Relaxed structures: amorphous Zr78Al14Mg8 oxide

A learned potential made each cell by melting and quenching, and DFT then relaxed it at 0 K.

A cell of the glass, with its volume free (Al4Mg3O63Zr27), relaxed in r2SCAN+rVV10:
97
Lattice="10.4646 0 0 0 10.4646 0 0 0 10.4646" pbc="T T T"
O 3.473 0.513 0.021
O 8.453 1.875 0.111
O 2.7 3.205 0.11
O 5.568 3.208 0.186
O 8.221 4.9 0.441
O 2.738 5.753 0.42
O 7.327 7.673 0.648
O 5.454 5.691 0.697
O 0.144 3.243 0.803
O 0.671 0.625 0.949
O 2.127 8.783 1.078
O 5.041 8.345 1.181
O 8.861 9.988 1.24
Zr 1.654 4.511 1.53
O 10.205 7.375 1.463
Zr 6.685 4.088 1.677
Zr 6.938 9.633 1.815
Zr 3.669 9.841 1.809
Zr 9.584 1.67 1.892
O 5.369 0.691 1.993
Al 5.809 6.854 2.032
Zr 0.425 9.241 2.082
O 7.147 5.743 2.747
O 8.163 2.973 2.799
O 2.929 3.621 2.794
O 2.341 0.35 3.02
O 6.809 8.035 3.187
O 5.515 3.458 3.264
O 1.659 5.716 3.344
O 10.058 0.234 3.411
O 0.27 2.846 3.388
O 4.624 6.467 3.373
O 7.389 0.361 3.508
O 1.473 8.484 3.676
O 4.396 9.226 3.744
Zr 5.752 1.63 3.86
Al 8.092 6.786 3.87
Zr 2.109 2.14 3.981
O 9.481 5.657 4.125
Zr 3.372 5.1 4.341
O 9.233 8.178 4.294
Zr 9.181 3.731 4.534
O 3.958 1.265 4.682
Zr 0.614 7.025 4.753
Zr 5.46 7.725 4.834
Zr 8.767 10.165 4.871
Zr 2.816 9.742 5.039
O 3.003 3.409 5.444
O 1.428 0.961 5.558
O 7.45 3.839 5.649
O 7.246 6.606 5.55
O 6.923 9.164 5.71
O 9.029 1.72 5.76
O 4.807 5.78 5.929
O 2.081 6.013 5.889
O 6.118 1.601 5.955
O 3.904 8.136 5.975
O 0.125 3.854 6.118
O 1.38 8.66 6.101
O 9.345 9.528 6.749
Zr 4.068 2.063 6.811
Al 7.579 2.32 6.775
O 10.032 6.807 6.75
O 3.787 10.382 6.792
Zr 0.394 1.952 6.988
Zr 8.177 7.828 6.984
Zr 6.462 5.011 7.122
Mg 6.093 10.374 7.159
Zr 3.452 6.757 7.381
Zr 0.81 5.209 7.665
O 5.123 3.624 7.758
O 7.626 0.975 7.936
O 2.36 1.913 7.923
Zr 0.565 8.922 7.881
O 7.912 3.606 8.046
O 2.741 4.913 8.198
O 6.869 8.879 8.276
O 7.475 6.415 8.381
O 1.661 7.217 8.438
O 4.953 0.973 8.49
O 10.285 0.781 8.605
O 0.412 3.285 8.591
O 5.012 6.098 8.585
Al 3.65 10.191 8.65
O 1.911 9.967 8.874
O 4.065 8.423 8.96
O 9.387 8.465 9.162
O 10.163 5.525 9.35
Zr 8.388 10.447 9.414
Zr 5.923 7.69 9.603
Zr 9.128 3.612 9.666
Zr 4.17 4.489 9.826
Zr 1.639 1.563 9.893
Mg 2.533 7.563 10.183
Mg 5.339 1.311 10.382
O 6.583 10.216 10.371
Zr 9.062 6.81 10.462

A cell of the glass, with its volume free (Al6Mg2O65Zr27), relaxed in r2SCAN+rVV10:
100
Lattice="10.7075 0 0 0 10.7075 0 0 0 10.7075" pbc="T T T"
O 4.688 1.633 0.079
O 5.418 7.453 0.095
O 0.701 4.298 0.2
O 9.878 1.326 0.469
O 8.802 3.763 0.571
Al 8.238 5.464 0.674
O 7.447 0.786 0.829
Al 3.994 6.721 0.848
O 1.879 1.881 0.892
O 1.143 9.519 1.041
Zr 7.007 8.107 1.106
O 4.582 5.046 1.314
O 2.314 6.095 1.333
Zr 10.318 7.874 1.289
O 6.336 2.972 1.532
Zr 2.389 3.984 1.599
Zr 0.643 0.599 1.761
Zr 5.613 1.038 1.778
Zr 8.491 2.267 1.896
O 9.755 5.921 1.854
O 7.12 6.236 1.863
O 4.11 7.684 2.346
O 8.763 8.686 2.326
O 6.363 9.612 2.394
Mg 6.156 4.696 2.518
O 10.472 2.719 2.8
O 3.614 2.874 2.775
O 9.63 0.397 3.032
O 0.629 7.813 3.127
O 4.38 0.345 3.212
O 8.125 3.903 3.193
Zr 10.107 4.684 3.398
O 1.461 4.902 3.416
Zr 2.543 6.93 3.365
O 7.18 1.383 3.474
Mg 4.843 9.124 3.606
O 1.53 0.945 3.666
Zr 7.957 10.064 3.796
Zr 3.281 1.644 4.281
O 5.867 4.203 4.329
O 3.231 8.567 4.512
O 3.725 5.824 4.591
Zr 10.431 1.514 4.697
Zr 10.416 7.84 4.878
Zr 7.328 3.002 4.969
O 9.79 5.91 5.023
O 8.568 8.59 5.132
O 6.263 9.86 5.102
O 9.469 3.235 5.23
Al 5.345 5.599 5.225
O 6.183 7.094 5.303
O 8.966 0.536 5.623
O 0.458 9.631 5.569
O 1.513 7.071 5.654
O 3.134 3.137 5.849
O 3.623 0.151 5.861
O 5.719 1.926 6.104
Zr 2.462 5.264 6.15
Zr 2.399 9.183 6.152
Al 5.356 0.174 6.257
O 0.86 1.327 6.417
O 0.867 4.049 6.449
O 7.553 4.364 6.451
Zr 7.017 8.331 6.607
O 4.949 4.866 6.767
Zr 9.633 4.795 6.864
Al 4.675 3.074 7.112
Al 1.821 2.622 7.171
Zr 10.314 10.591 7.412
O 8.395 6.61 7.48
O 5.779 9.811 7.59
O 3.181 8.7 7.887
O 8.639 9.318 7.933
O 3.444 2.067 7.973
O 2.762 5.333 8.035
O 0.485 8.741 7.967
Zr 6.689 5.245 8.126
O 5.95 7.199 8.077
O 0.079 5.909 8.286
O 9.31 1.179 8.628
O 5.688 3.413 8.583
O 8.978 3.942 8.558
O 1.169 2.791 8.814
Zr 9.647 7.61 8.827
O 1.292 0.193 8.97
Zr 4.91 8.646 9.186
Zr 1.826 9.034 9.648
Zr 1.702 5.613 9.679
Zr 2.806 1.458 9.779
Zr 10.149 2.951 9.825
Zr 8.357 10.627 9.928
O 3.155 7.296 9.996
O 6.75 9.386 10.116
O 3.564 10.106 10.059
O 6.831 5.065 10.15
O 0.595 7.349 10.236
O 3.208 3.817 10.327
O 9.667 9.281 10.393
Zr 5.259 3.66 10.567
O 8.628 7.05 10.598

A cell of the glass, with its volume free (Al4Mg3O63Zr27), relaxed in r2SCAN+rVV10:
97
Lattice="10.6631 0 0 0 10.6631 0 0 0 10.6631" pbc="T T T"
Zr 1.372 10.399 0.069
O 7.541 1.32 0.165
O 2.838 3.153 0.193
Zr 0.768 3.114 0.265
O 5.091 5.35 0.444
Zr 6.974 9.864 0.447
O 9.389 3.954 0.465
O 1.098 5.241 0.529
O 0.293 1.122 1.097
Zr 4.547 2.249 1.117
O 9.238 6.793 1.064
Zr 3.112 5.417 1.21
Zr 6.878 6.211 1.209
O 5.185 0.213 1.284
Mg 7.981 2.825 1.351
O 10.55 8.866 1.476
O 7.106 8.113 1.633
O 2.456 9.633 1.614
O 6.179 2.93 2.056
Zr 9.982 5.125 2.166
Al 8.832 8.315 2.184
O 3.048 1.496 2.266
O 3.062 6.997 2.318
O 0.978 3.625 2.369
O 7.829 4.851 2.354
O 8.268 10.096 2.384
O 3.871 3.929 2.649
O 9.197 2.329 2.722
Zr 10.013 0.456 2.832
O 5.561 6.089 2.905
Zr 1.575 8.247 2.861
Zr 3.993 10.442 2.992
O 0.63 6.437 3.236
O 5.501 9.108 3.484
Zr 5.936 4.197 3.597
Zr 2.268 2.854 3.687
O 8.778 7.624 3.776
O 5.578 0.974 4.011
O 0.357 9.674 3.974
O 0.645 1.612 4.216
O 9.763 4.668 4.193
O 2.874 9.122 4.203
Zr 5.36 7.351 4.447
Zr 7.026 10.278 4.451
O 8.795 0.639 4.671
O 3.173 1.015 4.706
Zr 9.187 2.702 4.735
Al 0.499 5.56 4.794
O 1.881 4.498 5.041
O 7.289 3.288 5.063
O 6.7 5.835 5.167
O 4.765 3.771 5.262
Zr 1.543 10.605 5.346
O 3.797 6.696 5.511
Zr 8.423 7.073 5.634
O 6.822 8.422 5.563
Zr 4.901 1.576 5.941
O 10.511 6.714 5.933
O 6.543 0.268 6.291
O 10.079 3.184 6.414
Zr 3.294 4.643 6.621
O 3.091 2.589 6.719
Al 3.022 7.644 6.749
O 1.817 8.912 6.653
Zr 6.741 4.407 6.802
O 0.639 0.629 6.939
O 9.102 8.573 7.015
O 8.289 5.699 7.286
O 5.821 2.666 7.416
O 1.971 6.409 7.438
O 4.079 0.46 7.509
Mg 7.817 9.936 7.54
O 5.143 5.393 7.618
Zr 0.251 7.95 7.556
Zr 10.322 2.014 7.934
O 4.257 8.082 7.897
O 8.68 0.923 8.143
O 7.962 3.49 8.502
O 2.849 4.166 8.524
Zr 3.187 2.152 8.75
Zr 4.536 9.755 8.947
Zr 6.954 1.769 8.957
O 0.092 3.916 9.015
O 6.463 10.368 9.002
Zr 8.965 5.092 9.211
Mg 1.539 5.545 9.199
O 10.317 6.726 9.181
O 1.184 1.618 9.42
Zr 4.973 6.522 9.374
O 0.592 9 9.499
O 5.001 2.118 9.781
O 3.145 0.131 9.922
O 7.215 5.962 9.865
O 3.115 6.491 10.05
O 5.489 8.342 10.219
O 8.58 9.059 10.267
Al 9.998 8.039 10.483

A cell of the glass, with its volume free (Al6Mg3O66Zr27), relaxed in r2SCAN+rVV10:
102
Lattice="10.8827 0 0 0 10.8827 0 0 0 10.8827" pbc="T T T"
O 5.055 2.687 0.144
Zr 0.47 0.976 0.327
Zr 6.474 4.146 0.339
O 3.373 6.07 0.283
O 6.077 7.564 0.305
Al 3.358 3.049 0.385
O 9.433 8.037 0.39
Zr 0.687 8.466 0.536
O 8.448 5.498 0.577
Zr 9.729 3.766 0.742
O 2.557 1.502 0.793
O 0.531 6.349 0.855
O 7.886 2.968 1.096
Mg 7.893 1.024 1.543
O 2.636 8.219 1.471
O 1.196 10.34 1.644
O 5.125 0.324 1.717
O 9.713 0.313 1.673
O 0.299 2.591 1.699
O 5.652 5.217 1.734
O 2.838 4.01 1.807
Zr 3.253 10.233 1.756
Al 6.116 6.904 1.928
Zr 9.569 6.672 2.08
Zr 3.133 6.13 2.349
O 9.851 4.705 2.626
O 7.641 7.454 2.567
O 10.683 8.346 2.681
Zr 1.907 2.568 2.914
O 4.786 7.338 2.992
Zr 10.627 10.389 3.233
O 2.984 0.955 3.357
O 7.294 1.122 3.468
O 1.533 6.23 3.532
Zr 5.374 0.762 3.675
O 3.611 9.641 3.745
O 4.939 2.693 3.799
O 7.232 4.742 4.09
O 6.247 9.461 4.091
O 9.389 6.811 4.207
O 0.642 1.049 4.276
O 3.796 5.224 4.261
Al 4.778 8.516 4.303
Zr 7.952 8.495 4.384
O 9.111 10.101 4.539
Zr 9.132 4.618 4.606
O 1.485 3.363 4.681
O 1.083 9.41 4.67
Zr 0.436 7.461 4.801
Zr 5.508 4.235 4.873
Mg 8.351 1.095 5.124
O 9.578 2.677 5.182
Zr 2.39 10.841 5.166
Zr 2.263 5.066 5.58
O 0.147 5.354 5.586
O 4.392 0.506 5.657
Al 0.37 2.365 5.732
O 2.224 7.105 5.882
O 4.697 8.149 5.98
O 7.677 7.93 6.242
O 6.295 2.934 6.276
O 8.57 5.143 6.493
O 1.524 1.233 6.635
O 7.386 0.447 6.685
O 3.411 3.784 6.669
O 5.883 5.489 6.733
O 10.457 7.645 6.693
Zr 5.555 1.205 7.165
O 0.504 3.405 7.344
Zr 5.843 7.366 7.346
O 1.927 9.684 7.28
Zr 10.331 5.399 7.578
Al 8.93 8.098 7.593
O 9.782 1.292 7.838
Zr 7.23 4.113 7.798
Zr 2.409 7.79 7.765
O 1.563 5.811 8.044
Zr 2.531 2.682 8.087
Zr 0.363 10.712 8.135
O 9.406 9.724 8.159
O 9.094 3.902 8.528
O 4.059 1.515 8.629
O 4.206 7.526 8.602
O 7.275 8.152 8.635
O 5.953 10.641 8.599
Zr 8.003 0.39 8.698
O 6.892 2.263 8.71
Al 10.401 2.714 8.833
O 9.339 6.736 8.766
O 1.049 1.569 9.225
O 6.694 5.228 9.472
O 1.642 7.736 9.727
O 2.755 3.784 9.79
O 0.123 4.232 10.008
O 0.403 10.096 10.08
Zr 1.682 5.616 10.153
Zr 7.903 7.152 10.257
Zr 5.255 0.566 10.359
O 9.734 1.986 10.399
Mg 4.147 7.875 10.578
O 7.243 0.318 10.682
O 3.982 9.899 10.72

A cell of the glass, with its volume free (Al4Mg3O65Zr28), relaxed in r2SCAN+rVV10:
100
Lattice="10.8105 0 0 0 10.8105 0 0 0 10.8105" pbc="T T T"
O 8.402 8.235 0.113
Al 3.723 7.421 0.364
Zr 8.199 6.222 0.501
O 9.728 4.834 0.601
Mg 3.549 3.732 0.683
O 6.349 5.387 0.76
O 10.215 0.613 0.885
Mg 3.922 0.223 1.221
Zr 0.827 2.091 1.155
Zr 9.943 9.354 1.31
O 5.154 1.787 1.399
O 1.642 3.984 1.574
O 10.379 7.173 1.846
O 2.111 0.821 1.871
O 4.515 7.438 2.029
O 10.113 2.957 2.358
O 4.409 4.377 2.415
Zr 0.033 4.972 2.359
O 7.683 6.755 2.387
O 0.795 9.407 2.547
O 8.468 9.738 2.456
Zr 5.868 5.769 2.726
O 6.939 3.817 2.85
O 1.632 6.176 3.002
O 3.646 9.948 2.951
Al 0.816 7.744 3.17
Al 1.974 10.549 3.241
Zr 5.354 2.491 3.34
O 7.094 1.365 3.508
O 3.283 2.689 3.629
Zr 8.548 2.874 3.657
Zr 2.863 4.735 3.772
O 9.527 4.961 4.023
Zr 3.992 8.319 4.063
Zr 8.487 6.901 4.247
Zr 8.029 10.534 4.22
O 1.052 3.825 4.325
O 9.568 1.054 4.374
O 4.339 6.213 4.392
O 10.382 7.705 4.405
O 2.072 8.234 4.509
O 7.27 8.539 4.549
O 1.464 0.637 4.674
O 6.823 5.762 4.675
O 4.29 0.947 5.153
O 5.648 3.338 5.235
Zr 2.653 2.151 5.446
O 8.675 3.134 5.7
Zr 10.566 4.129 5.832
O 3.202 4.357 5.828
O 4.692 8.933 5.866
O 9.211 9.765 5.897
O 6.79 0.014 5.977
Zr 5.35 5.084 6.033
Zr 10.593 0.475 6.099
Zr 0.489 7.876 6.241
O 8.925 7.037 6.328
O 0.672 5.791 6.376
O 0.763 2.436 6.643
Zr 7.337 8.913 6.591
O 0.977 9.807 6.712
Zr 4.834 0.258 6.941
O 6.293 7.055 6.985
O 3.329 1.764 7.428
Mg 2.397 5.53 7.352
O 2.437 7.577 7.375
Zr 7.713 2.549 7.54
O 6.709 4.441 7.6
O 9.264 1.134 7.652
Zr 4.392 7.98 7.744
O 9.388 4.295 7.837
Zr 8.024 6.04 7.816
O 4.301 5.77 7.866
O 5.947 9.506 8.068
O 3.468 9.881 8.13
O 6.041 1.51 8.164
O 0.144 7.954 8.254
O 8.176 8.508 8.42
Zr 1.901 2.248 8.741
O 1.528 4.357 8.717
Zr 1.619 9.314 8.844
O 0.903 0.501 8.897
Al 9.59 8.145 9.348
O 9.499 6.354 9.44
Zr 10.515 4.557 9.483
O 7.068 6.342 9.537
O 8.011 2.497 9.591
Zr 9.615 0.836 9.696
Zr 5.285 5.307 9.693
O 4.974 7.754 9.874
Zr 6.641 9.156 9.938
O 10.766 2.604 10.014
O 5.086 3.372 10.04
O 10.383 9.545 10.054
O 7.773 0.038 10.2
Zr 6.165 1.617 10.306
O 2.43 8.471 10.534
O 2.566 2.232 10.579
O 5.266 10.552 10.599
O 3.625 5.675 10.78

A cell of the glass, with its volume free (Al6Mg3O66Zr27), relaxed in r2SCAN+rVV10:
102
Lattice="10.715 0 0 0 10.715 0 0 0 10.715" pbc="T T T"
Zr 5.703 7.353 0.013
Zr 0.232 8.5 0.412
O 0.878 3.5 0.544
O 6.785 0.709 0.709
O 8.91 2.86 0.802
Zr 1.956 5.301 0.892
O 9.247 9.637 0.96
O 6.443 8.974 1.133
Al 7.704 4.8 1.328
O 1.736 7.257 1.308
O 2.824 1.682 1.447
Zr 8.759 0.818 1.513
O 7.008 6.476 1.495
O 4.326 6.993 1.502
Mg 4.535 2.844 1.614
O 0.124 1.217 1.666
O 9.832 7.24 1.811
O 6.238 4.017 2.06
O 3.473 4.552 2.212
Zr 10.32 3.262 2.302
Zr 8.079 8.196 2.253
O 3.873 9.935 2.301
O 1.183 9.565 2.381
Zr 5.807 10.457 2.474
O 8.925 4.764 2.679
O 0.895 4.921 2.728
Zr 2.894 8.219 2.676
Zr 1.851 0.83 2.958
O 7.819 10.275 3.03
O 5.666 1.687 3.116
Zr 5.011 5.668 3.08
O 8.744 2.048 3.231
O 0.684 2.422 3.847
Zr 10.289 6.317 3.769
O 3.241 2.297 3.898
Al 0.364 9.169 3.946
O 6.923 7.917 3.968
O 9.473 8.48 3.989
Zr 7.069 3.135 4.061
O 4.149 7.445 4.068
O 1.253 7.643 4.08
Zr 2.076 3.98 4.295
O 6.429 5.002 4.39
O 0.211 0.039 4.636
O 5.579 10.155 4.671
O 2.721 10.652 4.683
O 3.804 4.909 4.783
Zr 4.529 1.206 5.019
Mg 9.638 1.569 5.004
O 0.357 4.916 5.149
O 8.907 6.17 5.193
Zr 8.011 9.491 5.17
O 8.536 3.251 5.613
O 7.96 0.678 5.695
O 6.01 2.418 5.719
Mg 7.038 6.356 5.656
Zr 4.967 8.388 5.741
O 1.889 3 6.109
Zr 1.565 0.896 6.197
Al 3.972 5.351 6.47
O 5.211 6.515 6.46
O 6.961 8.38 6.538
Zr 9.596 4.789 6.594
O 3.628 1.191 6.822
O 9.332 9.319 6.825
O 10.367 1.316 6.898
O 2.34 5.665 7.077
O 3.735 8.915 7.107
Zr 7.571 1.885 7.332
O 7.784 5.806 7.524
O 10.237 6.656 7.469
Al 2.064 3.83 7.63
O 1.455 10.275 7.649
O 4.001 4.051 7.74
Zr 8.598 7.817 7.942
O 0.419 4.327 8.125
O 5.89 0.586 8.205
O 8.705 3.503 8.191
O 6.295 3.169 8.4
Zr 10.281 10.651 8.497
Zr 4.434 2.001 8.57
Zr 1.147 6.414 8.58
O 8.259 0.382 8.805
O 2.27 2.514 8.783
Al 7.209 4.672 8.804
Zr 3.013 9.516 8.881
O 9.99 8.613 9.296
Al 4.347 4.632 9.438
O 5.755 5.648 9.524
O 1.901 7.998 9.523
O 7.303 8.247 9.49
O 10.479 1.734 9.598
O 3.532 0.567 9.749
Zr 9.952 3.752 9.838
O 2.854 5.435 9.799
O 4.821 8.921 9.774
Zr 6.63 10.19 9.756
O 1.073 10.289 10.246
O 8.177 4.88 10.304
O 0.237 5.792 10.308
O 4.44 3.166 10.357
Zr 1.687 1.532 10.483
